Relaxed structures: P63/mmc TaS2(0001) on Fm-3m ScB12(111)

7 cells of TaS2(0001) on 3 of ScB12(111), with [1-540] along [1-21]; the film is strained by +3.1% and +3.1% in the plane and −1.6% along its normal. The learned potential PET-MAD placed the film on the substrate, for up to three pairs of terminations. DFT then relaxed up to 6 Å on each side of the interface, with the rest of the substrate held and the rest of the film rigid, and the same atoms of each slab alone.

The interface (108 B, 28 S, 9 Sc and 14 Ta atoms), relaxed in r2SCAN+rVV10:
159
Lattice="0 9.061 0 -7.8471 -4.5305 0 0 0 35.84" pbc="T T F"
B -7.326 -3.24 6.722
B -3.848 -0.215 6.717
B -4.71 1.291 6.722
B -6.464 4.315 6.717
B -1.232 4.315 6.717
B -2.094 5.821 6.722
B -4.644 -1.71 7.045
B -6.412 1.319 7.022
B -1.181 1.319 7.022
B -7.26 2.821 7.045
B -2.028 2.821 7.045
B -3.796 5.85 7.022
B -6.408 -1.842 7.093
B -7.407 -0.118 7.077
B -2.176 -0.118 7.077
B -3.792 2.688 7.093
B -4.791 4.413 7.077
B -1.176 7.219 7.093
B -7.804 -2.543 8.338
B -3.474 -0.929 8.345
B -5.189 1.988 8.338
B -6.09 3.602 8.345
B -0.858 3.602 8.345
B -2.573 6.518 8.338
B -6.977 -1.014 8.477
B -4.362 3.516 8.477
B -1.746 8.047 8.477
Sc -2.629 1.498 9.197
Sc -5.245 6.028 9.197
Sc -0.014 6.028 9.197
B -7.844 -3.502 9.757
B -6.098 -0.507 9.805
B -4.333 -0.486 9.759
B -5.228 1.028 9.757
B -6.949 4.044 9.759
B -3.482 4.024 9.805
B -1.717 4.044 9.759
B -2.613 5.559 9.757
B -0.867 8.554 9.805
B -6.961 -2.996 11.22
B -6.117 -1.535 11.22
B -4.345 -1.535 11.22
B -7.003 0 11.22
B -3.459 0 11.22
B -1.772 0 11.22
B -6.117 1.535 11.22
B -4.345 1.535 11.22
B -0.886 1.535 11.22
B -6.961 2.996 11.22
B -3.502 2.996 11.22
B -1.73 2.996 11.22
B -6.075 4.53 11.22
B -4.388 4.531 11.22
B -0.844 4.53 11.22
B -3.502 6.065 11.22
B -1.73 6.065 11.22
B -0.886 7.526 11.22
B -6.961 -4.019 12.667
B -5.231 -1.023 12.667
B -6.117 0.511 12.667
B -4.345 0.512 12.667
B -0.886 0.512 12.667
B -2.616 3.508 12.667
B -3.502 5.042 12.667
B -1.73 5.042 12.667
B 0 8.038 12.667
Sc -2.616 -1.51 13.356
Sc -5.231 3.02 13.356
Sc 0 3.02 13.356
B -6.135 -3.478 13.986
B -5.162 -2.004 13.987
B -4.367 5.505 13.98
B -1.773 0.911 14.093
B -6.918 1.102 14.064
B -3.566 1.063 14.114
B -2.525 2.528 14.095
B -0.836 5.442 14.074
B -0.097 7.066 14.07
B -6.173 -1.502 15.313
B -7.075 -0.061 15.343
B -7.033 -3.036 15.422
B -6.912 3.002 15.397
B -6.12 4.501 15.363
B -4.343 4.476 15.382
B -3.481 6.06 15.378
B -1.791 6.118 15.378
B -4.385 -1.467 15.471
B -3.468 -0.044 15.53
B -0.889 1.567 15.497
B -3.569 2.967 15.47
B -1.688 -0.014 15.641
B -6.171 1.388 15.733
B -4.437 1.428 15.663
B -1.813 3.074 15.671
B -0.982 4.609 15.696
B -0.788 7.575 15.688
B -6.03 -2.476 16.753
B -5.216 5.086 16.753
B -4.316 6.536 16.834
B -7.566 0.564 16.907
B -1.026 6.275 16.941
B -7.172 2.255 16.973
B -2.634 0.411 17.093
B -3.521 2.01 17.068
B -1.736 1.959 17.085
Sc -7.733 -4.358 17.455
Sc -2.832 4.51 17.462
Sc -5.177 -0.161 17.577
B -5.258 4.036 17.943
B -6.878 -2.018 18.027
B -7.588 -0.567 18.123
B -0.689 2.541 18.306
B -6.313 2.854 18.339
B -1.959 6.625 18.323
B -3.639 6.868 18.309
B -2.653 -0.738 18.387
B -4.444 2.642 18.364
S -4.696 6.304 19.933
S -1.53 5.641 20.033
S -5.911 0.333 20.148
S -7.082 3.462 20.054
S -2.605 -0.277 20.227
S -0.518 2.287 20.182
S -3.804 2.857 20.153
Ta -6.69 -3.552 21.543
Ta -7.841 -0.268 21.611
Ta -3.381 4.903 21.591
Ta -4.502 -0.96 21.697
Ta -2.292 1.642 21.712
Ta -5.623 2.265 21.733
Ta -1.134 7.447 21.698
S -0.335 2.283 23.066
S -3.758 2.989 23.149
S -7.107 3.652 23.101
S -1.524 5.507 23.103
S -4.889 6.141 23.068
S -2.625 -0.304 23.188
S -6.022 0.323 23.177
S -6.394 -1.576 26.05
S -0.789 0.365 26.05
S -4.152 1.013 26.05
S -7.515 1.66 26.05
S -1.91 3.602 26.05
S -5.273 4.249 26.05
S -3.031 6.838 26.05
Ta -6.768 -3.522 27.562
Ta -4.526 -0.933 27.562
Ta -2.284 1.656 27.562
Ta -5.647 2.303 27.562
Ta -0.042 4.245 27.562
Ta -3.405 4.892 27.562
Ta -1.163 7.481 27.562
S -6.397 -1.582 29.088
S -0.792 0.36 29.088
S -4.155 1.007 29.088
S -7.518 1.655 29.088
S -1.913 3.596 29.088
S -5.276 4.243 29.088
S -3.034 6.832 29.088

The strained slab of P63/mmc TaS2(0001) alone (28 S and 14 Ta atoms), relaxed in r2SCAN+rVV10:
42
Lattice="0 9.061 0 -7.8471 -4.5305 0 0 0 22.4" pbc="T T F"
S -2.668 -0.314 6.662
S -6.031 0.334 6.662
S -0.426 2.274 6.662
S -3.789 2.922 6.662
S -7.152 3.569 6.662
S -1.546 5.511 6.662
S -4.91 6.158 6.662
Ta -6.776 -3.535 8.189
Ta -4.534 -0.947 8.189
Ta -2.292 1.642 8.189
Ta -5.654 2.289 8.189
Ta -0.049 4.23 8.189
Ta -3.413 4.879 8.189
Ta -1.171 7.468 8.189
S -2.667 -0.314 9.707
S -6.03 0.334 9.707
S -0.425 2.275 9.707
S -3.788 2.923 9.707
S -7.151 3.57 9.706
S -1.546 5.511 9.706
S -4.909 6.159 9.707
S -6.411 -1.594 12.698
S -0.806 0.348 12.698
S -4.169 0.995 12.698
S -7.532 1.642 12.698
S -1.927 3.584 12.698
S -5.29 4.231 12.698
S -3.048 6.82 12.698
Ta -6.785 -3.539 14.21
Ta -4.543 -0.95 14.21
Ta -2.301 1.639 14.21
Ta -5.664 2.286 14.21
Ta -0.059 4.227 14.21
Ta -3.422 4.875 14.21
Ta -1.18 7.463 14.21
S -6.414 -1.599 15.736
S -0.809 0.343 15.736
S -4.172 0.99 15.736
S -7.535 1.637 15.736
S -1.93 3.579 15.736
S -5.293 4.226 15.736
S -3.051 6.815 15.736

The interface (108 B, 28 S, 9 Sc and 14 Ta atoms), relaxed in r2SCAN+rVV10:
159
Lattice="0 9.061 0 -7.8471 -4.5305 0 0 0 35.84" pbc="T T F"
B -4.431 -2.547 6.841
B -7.836 0.598 6.844
B -2.605 0.598 6.844
B -7.046 1.983 6.841
B -1.815 1.983 6.841
B -5.22 5.128 6.844
B -6.025 -2.553 6.85
B -3.41 1.978 6.85
B -0.794 6.508 6.85
Sc -5.238 -0.001 7.575
Sc -0.006 -0.001 7.575
Sc -2.622 4.53 7.575
B -6.985 -2.005 8.073
B -3.481 -2.002 8.074
B -7.843 -0.507 8.067
B -2.611 -0.507 8.067
B -6.097 2.529 8.074
B -4.369 2.526 8.073
B -0.865 2.529 8.074
B -5.227 4.023 8.067
B -1.753 7.056 8.073
B -6.966 -3.047 9.521
B -6.077 -1.516 9.531
B -4.388 -1.514 9.53
B -6.96 0.02 9.522
B -3.503 0.02 9.519
B -1.729 0.02 9.522
B -6.117 1.485 9.521
B -4.35 1.483 9.521
B -0.885 1.485 9.521
B -7.003 3.016 9.53
B -3.462 3.015 9.531
B -1.772 3.016 9.53
B -6.119 4.551 9.519
B -4.345 4.551 9.522
B -0.888 4.551 9.519
B -3.501 6.015 9.521
B -1.735 6.014 9.521
B -0.846 7.545 9.531
B -7.846 -2.53 10.964
B -6.965 -0.997 10.967
B -3.499 -0.999 10.966
B -1.733 -0.997 10.967
B -5.23 2 10.964
B -6.114 3.532 10.966
B -4.349 3.534 10.967
B -0.883 3.532 10.966
B -2.615 6.53 10.964
Sc -5.231 -3.02 11.644
Sc -2.616 1.51 11.644
Sc 0 6.041 11.644
B -6.117 -0.511 12.333
B -4.345 -0.512 12.333
B -0.886 -0.512 12.333
B -5.231 1.023 12.333
B 0 1.023 12.333
B -6.961 4.019 12.333
B -3.502 4.019 12.333
B -1.73 4.019 12.333
B -2.616 5.554 12.333
B -6.961 -2.996 13.78
B -6.117 -1.535 13.78
B -4.345 -1.535 13.78
B -7.003 0 13.78
B -3.459 0 13.78
B -1.772 0 13.78
B -6.117 1.535 13.78
B -4.345 1.535 13.78
B -0.886 1.535 13.78
B -6.961 2.996 13.78
B -3.502 2.996 13.78
B -1.73 2.996 13.78
B -6.075 4.53 13.78
B -4.388 4.531 13.78
B -0.844 4.53 13.78
B -3.502 6.065 13.78
B -1.73 6.065 13.78
B -0.886 7.526 13.78
B -4.237 0.434 15.203
B -6.006 0.552 15.234
B -2.739 3.475 15.205
B -1.733 4.935 15.244
B -0.072 8.094 15.24
B -6.985 -3.903 15.281
B -5.126 -1.06 15.275
B -0.87 0.636 15.269
B -3.585 4.989 15.281
Sc -5.231 2.987 15.688
Sc -0.006 3.043 15.672
Sc -2.595 7.546 15.7
B -3.235 0.787 16.517
B -2.918 2.448 16.533
B -6.831 1.167 16.626
B -0.744 5.327 16.634
B -0.174 7.046 16.624
B -4.85 -2.089 16.722
B -1.599 1.377 16.687
B -4.656 5.207 16.727
B -6.29 -3.143 16.755
B -3.474 6.132 17.645
B -6.24 -1.583 17.674
B -7.101 -0.116 17.724
B -1.906 -0.028 17.683
B -4.224 1.641 17.688
B -1.704 2.89 17.687
B -6 4.457 17.692
B -6.795 2.952 17.764
B -1.755 6.169 17.755
B -3.632 0.06 17.98
B -3.424 3.085 18.025
B -0.935 4.396 18.144
B -0.958 7.631 18.138
B -5.952 1.492 18.159
B -7.121 -3.201 18.333
B -4.417 -1.368 18.273
B -1.028 1.372 18.341
B -4.194 4.532 18.277
S -5.838 0.973 20.024
S -0.261 7.856 20.035
S -6.814 -2.503 20.125
S -3.67 -1.754 20.073
S -2.058 1.449 20.065
S -4.6 4.224 20.12
S -1.223 4.702 20.053
Ta -4.194 2.146 21.494
Ta -5.412 -1.038 21.605
Ta -2.071 -0.495 21.59
Ta -7.664 1.474 21.593
Ta -0.809 2.805 21.638
Ta -6.514 4.674 21.639
Ta -3.101 5.408 21.623
S -5.706 0.933 23.027
S -2.363 1.494 23.041
S -4.589 4.048 23.044
S -6.814 -2.426 23.106
S -3.572 -1.73 23.091
S -1.263 4.724 23.113
S -0.192 7.95 23.076
S -7.223 -0.443 25.968
S -3.86 0.204 25.968
S -0.497 0.851 25.968
S -6.102 2.793 25.968
S -2.739 3.44 25.968
S -4.981 6.029 25.968
S -1.618 6.676 25.968
Ta -5.351 -1.092 27.48
Ta -1.988 -0.445 27.48
Ta -7.593 1.497 27.48
Ta -4.23 2.144 27.48
Ta -0.867 2.791 27.48
Ta -6.472 4.733 27.48
Ta -3.109 5.38 27.48
S -7.217 -0.443 29.006
S -3.854 0.204 29.006
S -0.491 0.851 29.006
S -6.096 2.793 29.006
S -2.733 3.44 29.006
S -4.975 6.029 29.006
S -1.612 6.676 29.006
